Relaxed point defects in AlIn9Sb2As8 (P-4)

Each is one defect in a periodic cell, named by the atoms that it adds and removes. Nearby atoms may have rearranged, and its site needn't be the most stable one. Unless it was free, the lattice is the bulk crystal's, which may come from another functional.

In in place of one As atom (Al3As23In28Sb6, charge -2), relaxed in r2SCAN+rVV10:
60
Lattice="9.6772 0 0 0 9.6772 0 0 0 18.3698" pbc="T T T"
In 5.868 1.997 0.123
In 3.803 7.728 0.072
As 7.913 0.871 1.371
As 1.788 8.759 1.436
As 3.815 2.925 1.471
As 5.768 6.784 1.501
Sb 0.017 4.795 1.562
In 2.835 0.974 2.968
In 4.797 4.833 3.041
In 6.89 8.696 2.958
In 8.694 2.677 3.156
In 0.931 6.917 3.161
In 6.765 3.877 4.584
As 2.859 5.817 4.558
Sb 4.856 9.65 4.598
As 1.007 1.795 4.667
As 8.773 8.008 4.683
In 1.984 3.827 6.043
In 7.689 5.969 5.986
Al 0.039 0.063 6.13
In 3.808 7.639 6.2
In 5.867 2.003 6.284
As 7.886 0.859 7.613
As 1.801 8.74 7.57
As 3.814 2.882 7.711
Sb 9.662 4.885 7.707
As 5.813 6.778 7.697
In 2.707 0.986 9.115
In 6.914 8.659 9.144
In 8.674 2.773 9.243
In 4.834 4.826 9.157
In 1.018 6.894 9.298
Sb 4.823 0.023 10.676
As 6.754 3.872 10.709
As 2.954 5.813 10.734
As 0.875 1.793 10.833
As 8.78 7.862 10.841
In 1.992 3.808 12.137
In 7.697 5.851 12.163
In 5.857 2.002 12.331
In 3.829 7.7 12.341
Al 9.662 9.673 12.268
As 7.857 0.907 13.69
As 1.799 8.761 13.684
As 3.868 2.943 13.775
Sb 0.004 4.806 13.822
As 5.821 6.755 13.781
In 2.763 1.013 15.193
In 6.901 8.674 15.231
In 4.846 4.848 15.311
In 8.648 2.753 15.41
In 1.008 6.89 15.382
Sb 4.833 0.04 16.773
As 6.748 3.876 16.847
As 2.937 5.825 16.818
As 0.898 1.776 16.89
As 8.767 7.84 16.899
In 1.965 3.811 18.225
In 7.685 5.864 18.322
Al 0.008 9.635 18.326

In in place of one As atom (Al3As23In28Sb6, charge -1, atomic moments summing to 0.5 μB), relaxed in r2SCAN+rVV10:
60
Lattice="9.6772 0 0 0 9.6772 0 0 0 18.3698" pbc="T T T"
In 3.776 7.738 0.038
In 5.842 1.995 0.099
As 7.891 0.839 1.328
As 5.775 6.831 1.444
As 1.784 8.756 1.442
As 3.828 2.935 1.5
Sb 9.657 4.794 1.61
In 6.9 8.686 2.95
In 2.813 0.984 2.967
In 4.838 4.912 2.968
In 8.665 2.592 3.113
In 0.956 6.911 3.172
Sb 4.879 0.024 4.578
In 6.762 3.872 4.566
As 2.915 5.828 4.553
As 0.971 1.784 4.669
As 8.752 7.944 4.69
In 1.997 3.83 6.011
Al 0.038 0.022 6.13
In 7.601 5.983 6.086
In 3.812 7.686 6.197
In 5.955 1.958 6.348
As 1.808 8.745 7.572
As 7.94 0.843 7.656
As 3.849 2.9 7.663
Sb 9.666 4.875 7.671
As 5.762 6.82 7.752
In 2.737 0.998 9.097
In 4.817 4.823 9.179
In 6.915 8.674 9.193
In 8.702 2.793 9.269
In 1.005 6.898 9.29
Sb 4.819 0.036 10.695
As 6.755 3.873 10.703
As 2.929 5.811 10.729
As 0.905 1.792 10.823
As 8.782 7.852 10.852
In 1.992 3.807 12.148
In 7.684 5.846 12.175
In 5.867 2.013 12.346
In 3.817 7.696 12.34
Al 9.671 9.675 12.262
As 7.866 0.906 13.688
As 1.798 8.759 13.683
As 3.872 2.952 13.778
Sb 9.674 4.797 13.821
As 5.804 6.75 13.784
In 2.759 1.02 15.178
In 6.904 8.669 15.217
In 4.834 4.849 15.328
In 8.65 2.747 15.415
In 1.007 6.881 15.369
Sb 4.826 0.036 16.75
As 6.749 3.873 16.85
As 2.909 5.807 16.834
As 0.906 1.776 16.896
As 8.773 7.836 16.885
In 1.946 3.799 18.261
In 7.699 5.864 18.301
Al 0.018 9.625 18.311

In in place of one Sb atom (Al3As24In28Sb5, charge -2), relaxed in r2SCAN+rVV10:
60
Lattice="9.6772 0 0 0 9.6772 0 0 0 18.3698" pbc="T T T"
In 5.907 1.979 0.116
In 3.761 7.693 0.111
As 7.896 0.864 1.462
As 3.894 2.946 1.497
As 5.775 6.728 1.492
As 1.779 8.807 1.461
In 9.675 4.837 1.604
In 2.773 1.052 2.945
In 6.908 8.615 2.943
In 8.726 2.813 3.103
In 4.838 4.837 3.073
In 0.953 6.858 3.101
Sb 4.84 9.671 4.522
As 6.752 3.839 4.602
As 2.926 5.832 4.603
As 0.911 1.765 4.701
As 8.77 7.902 4.7
In 1.989 3.804 5.994
In 7.682 5.868 5.994
Al 9.676 9.674 6.147
In 5.845 1.982 6.206
In 3.828 7.688 6.21
As 7.872 0.925 7.577
As 1.805 8.747 7.579
As 3.852 2.917 7.658
Sb 9.676 4.838 7.679
As 5.825 6.756 7.661
In 2.758 0.998 9.089
In 6.92 8.676 9.09
In 4.837 4.836 9.167
In 8.669 2.782 9.275
In 1.005 6.892 9.279
As 6.748 3.883 10.716
As 2.928 5.79 10.716
Sb 4.839 9.676 10.663
As 0.905 1.793 10.8
As 8.77 7.878 10.803
In 1.977 3.799 12.165
In 7.691 5.875 12.169
Al 9.676 9.676 12.246
In 5.862 1.994 12.333
In 3.813 7.681 12.333
As 7.88 0.926 13.67
As 1.796 8.747 13.669
As 3.862 2.914 13.769
Sb 9.675 4.837 13.836
As 5.811 6.762 13.775
In 2.771 0.978 15.214
In 6.908 8.697 15.22
In 4.834 4.837 15.306
In 8.67 2.757 15.431
In 1.005 6.917 15.43
As 6.735 3.869 16.822
As 2.934 5.797 16.824
Sb 4.839 9.676 16.808
As 0.938 1.788 16.907
As 8.738 7.877 16.911
In 1.901 3.852 18.334
In 7.762 5.811 18.337
Al 9.674 9.672 18.349
